Relaxed surfaces of Ti2GaC (P63/mmc)

Miller indices refer to the conventional cell with roughly a = 3.1 Å, c = 13.3 Å. A slab's termination, or an adsorbate's site, needn't be the most stable one. Unless it was free, the lattice is the bulk crystal's, which may come from another functional.

A (10-10) slab (6 C, 6 Ga and 12 Ti atoms), relaxed in r2SCAN:
24
Lattice="3.068 0 0 0 13.3574 0 0 0 23.5567" pbc="T T F"
Ga 1.534 3.339 7.7
Ti 0 1.158 8.373
Ti 0 5.52 8.373
C 1.534 6.719 9.063
C 1.534 13.318 9.063
Ti 0 7.81 10.028
Ti 0 12.226 10.028
Ga 0 3.339 10.131
Ti 1.534 1.141 10.901
Ti 1.534 5.537 10.901
Ga 1.534 10.018 10.917
C 0 0 11.778
C 0 6.679 11.778
Ga 1.534 3.339 12.64
Ti 1.534 7.82 12.655
Ti 1.534 12.216 12.655
Ga 0 10.018 13.426
Ti 0 1.131 13.529
Ti 0 5.548 13.529
C 1.534 0.04 14.494
C 1.534 6.639 14.494
Ti 0 7.837 15.184
Ti 0 12.199 15.184
Ga 1.534 10.018 15.856

A (10-10) slab with H added as an adsorbate (12 C, 12 Ga, 1 H and 24 Ti atoms), relaxed in r2SCAN with the first 32 atoms held:
49
Lattice="6.1361 0 0 0 13.3574 0 0 0 23.5567" pbc="T T F"
Ga 1.534 3.339 6.45
Ga 4.602 3.339 6.45
Ti 0 1.158 7.123
Ti 3.068 1.158 7.123
Ti 0 5.52 7.123
Ti 3.068 5.52 7.123
C 1.534 6.719 7.813
C 4.602 6.719 7.813
C 1.534 13.318 7.813
C 4.602 13.318 7.813
Ti 0 7.81 8.778
Ti 3.068 7.81 8.778
Ti 0 12.226 8.778
Ti 3.068 12.226 8.778
Ga 0 3.339 8.881
Ga 3.068 3.339 8.881
Ti 1.534 1.141 9.651
Ti 4.602 1.141 9.651
Ti 1.534 5.537 9.651
Ti 4.602 5.537 9.651
Ga 1.534 10.018 9.667
Ga 4.602 10.018 9.667
C 0 0 10.528
C 3.068 0 10.528
C 0 6.679 10.528
C 3.068 6.679 10.528
Ga 1.534 3.339 11.39
Ga 4.602 3.339 11.39
Ti 1.534 7.82 11.405
Ti 4.602 7.82 11.405
Ti 1.534 12.216 11.405
Ti 4.602 12.216 11.405
Ga 3.087 10.014 12.16
Ga 6.117 10.014 12.16
Ti 3.069 1.133 12.282
Ti 6.135 1.133 12.282
Ti 0.007 5.548 12.284
Ti 3.061 5.548 12.284
C 4.602 0.041 13.237
C 4.602 6.634 13.216
C 1.534 0.06 13.252
C 1.534 6.633 13.252
Ti 3.082 7.841 13.926
Ti 6.122 7.841 13.926
Ti 0.01 12.197 13.918
Ti 3.058 12.197 13.918
Ga 1.534 10.02 14.623
Ga 4.602 10.17 14.648
H 4.602 8.462 15.121

A (10-10) slab with H added as an adsorbate (12 C, 12 Ga, 1 H and 24 Ti atoms), relaxed in r2SCAN with the first 32 atoms held:
49
Lattice="6.1361 0 0 0 13.3574 0 0 0 23.5567" pbc="T T F"
Ga 1.534 3.339 6.45
Ga 4.602 3.339 6.45
Ti 0 1.158 7.123
Ti 3.068 1.158 7.123
Ti 0 5.52 7.123
Ti 3.068 5.52 7.123
C 1.534 6.719 7.813
C 4.602 6.719 7.813
C 1.534 13.318 7.813
C 4.602 13.318 7.813
Ti 0 7.81 8.778
Ti 3.068 7.81 8.778
Ti 0 12.226 8.778
Ti 3.068 12.226 8.778
Ga 0 3.339 8.881
Ga 3.068 3.339 8.881
Ti 1.534 1.141 9.651
Ti 4.602 1.141 9.651
Ti 1.534 5.537 9.651
Ti 4.602 5.537 9.651
Ga 1.534 10.018 9.667
Ga 4.602 10.018 9.667
C 0 0 10.528
C 3.068 0 10.528
C 0 6.679 10.528
C 3.068 6.679 10.528
Ga 1.534 3.339 11.39
Ga 4.602 3.339 11.39
Ti 1.534 7.82 11.405
Ti 4.602 7.82 11.405
Ti 1.534 12.216 11.405
Ti 4.602 12.216 11.405
Ga 3.079 10.009 12.147
Ga 6.125 10.009 12.147
Ti 3.089 1.148 12.273
Ti 6.115 1.148 12.273
Ti 0.001 5.547 12.28
Ti 3.067 5.547 12.28
C 4.602 0.042 13.221
C 1.534 6.638 13.247
C 4.602 6.643 13.238
C 1.534 0.119 13.272
Ti 3.069 7.846 13.926
Ti 6.135 7.846 13.926
Ti 3.106 12.155 13.896
Ti 6.098 12.155 13.896
H 1.534 13.329 14.43
Ga 1.534 10.029 14.592
Ga 4.602 10.013 14.634
